Relaxed point defects in Sr2IrTaO6 (I4/m)

Each is one defect in a periodic cell, named by the atoms that it adds and removes. Nearby atoms may have rearranged, and its site needn't be the most stable one. Unless it was free, the lattice is the bulk crystal's, which may come from another functional.

Na in place of one Sr atom (Ir13NaO78Sr25Ta13, charge -1), relaxed in r2SCAN:
130
Lattice="11.2198 5.6099 0 8.4148 -8.4148 -4.0139 -2.8049 -2.8049 -12.0416" pbc="T T T"
Ir 5.608 -11.218 -16.052
O 8.468 -8.415 -14.079
Sr 8.387 -5.636 -14.054
Sr 11.233 -2.803 -14.061
O 13.971 -2.791 -14.078
Na 5.622 -8.388 -14.035
O 5.617 -5.56 -14.022
O 11.22 -5.612 -14.016
Sr 14.055 -5.58 -14.05
O 6.766 -9.616 -12.062
O 4.453 -7.21 -12.054
Ta 5.608 -5.64 -12.067
O 9.61 -4.467 -12.05
O 1.601 -1.141 -12.05
O 9.611 1.144 -12.051
Ir 8.414 -8.414 -12.046
O 10.079 -7.22 -12.035
O 12.83 -6.752 -12.046
O 7.239 -6.741 -12.026
Ta 11.22 -5.609 -12.047
O 4.001 -4.465 -12.04
O 15.202 -4.477 -12.024
O 1.142 -3.999 -12.038
O 6.752 -4.003 -12.036
O 12.363 -3.998 -12.039
Ir 2.8 -2.803 -12.043
Ir 8.415 -2.807 -12.044
Ir 14.027 -2.804 -12.046
O 4.459 -1.605 -12.04
O 10.078 -1.609 -12.045
O 7.218 -1.144 -12.039
O 12.829 -1.143 -12.036
Ta 5.608 0.002 -12.041
Ta 11.221 0.002 -12.043
O 6.755 1.606 -12.048
Sr 5.606 -8.416 -10.068
O 5.605 -5.614 -10.075
O 11.219 -5.607 -10.072
O 5.61 0.004 -10.071
O 11.216 0.004 -10.07
O 8.411 -8.418 -10.001
Sr 2.818 -5.605 -10.044
Sr 8.406 -5.604 -10.041
Sr 14.034 -5.615 -10.041
Sr -0.026 -2.782 -10.036
O 2.801 -2.806 -10.002
Sr 5.607 -2.824 -10.049
O 8.418 -2.808 -10.002
Sr 11.221 -2.805 -10.039
O 14.033 -2.806 -10.001
Sr 2.792 0.002 -10.049
Sr 8.414 0.013 -10.025
O 8.403 2.745 -10.005
Ta 8.417 2.837 -8.052
Ta 8.411 -8.41 -8.028
O 6.802 -7.272 -8.035
O 9.555 -6.801 -8.03
Ir 5.611 -5.612 -8.029
Ir 11.217 -5.608 -8.029
O 1.663 -4.417 -8.026
O 7.27 -4.414 -8.024
O 12.88 -4.412 -8.029
O 4.413 -3.951 -8.029
O 10.024 -3.947 -8.029
O 15.637 -3.945 -8.029
Ta 2.803 -2.806 -8.031
Ta 8.414 -2.805 -8.028
Ta 14.028 -2.805 -8.03
O 1.195 -1.662 -8.028
O 6.804 -1.663 -8.033
O 12.417 -1.663 -8.031
O 3.946 -1.197 -8.033
O 9.561 -1.198 -8.029
O 15.17 -1.196 -8.03
Ir 5.609 0.001 -8.031
Ir 11.221 0 -8.028
O 7.272 1.198 -8.017
O 10.027 1.663 -8.022
O 8.41 -8.404 -6.055
O 2.802 -2.8 -6.057
O 8.414 -2.804 -6.058
O 14.025 -2.801 -6.056
O 8.421 2.818 -6.059
O 5.62 -5.615 -5.983
Sr 8.415 -5.611 -5.988
O 11.209 -5.608 -5.985
Sr 14.002 -5.61 -6.009
Sr 5.603 -2.814 -6.02
Sr 11.22 -2.817 -6.014
Sr 16.829 -2.788 -6.014
Sr 2.802 0.001 -6.022
O 5.607 -0.002 -5.988
Sr 8.415 0.02 -6.033
O 11.225 -0.002 -5.986
Sr 14.047 0 -6.01
Sr 11.207 2.807 -6.027
O 10.084 -7.236 -4.027
O 7.209 -6.768 -4
Ta 5.643 -5.61 -3.99
Ta 11.184 -5.607 -3.992
O 4.003 -4.466 -4.026
O 15.22 -4.463 -4.02
O 9.617 -4.449 -4.003
O 6.743 -3.978 -4.037
O 12.362 -4 -4.024
Ir 2.808 -2.803 -4.015
Ir 8.415 -2.801 -4.014
Ir 14.024 -2.803 -4.015
O 4.467 -1.607 -4.011
O 10.076 -1.605 -4.018
O 15.686 -1.606 -4.016
O 1.607 -1.14 -4.011
O 7.221 -1.136 -4.023
O 12.827 -1.145 -4.015
Ta 5.611 0 -4.014
Ta 11.22 0.001 -4.014
O 3.999 1.146 -4.016
O 9.611 1.147 -4.015
O 6.752 1.613 -4.013
O 12.366 1.611 -4.015
Ir 8.415 2.808 -4.014
O 10.077 4.002 -4.009
O 2.81 -2.805 -1.973
Sr 5.64 -2.835 -2.006
Sr 2.809 0.014 -2.003
O 5.61 0.002 -2.043
Sr 8.416 -0.008 -1.995
O 11.217 0.002 -2.043
O 8.413 2.803 -1.971
Sr 11.22 2.807 -2.006
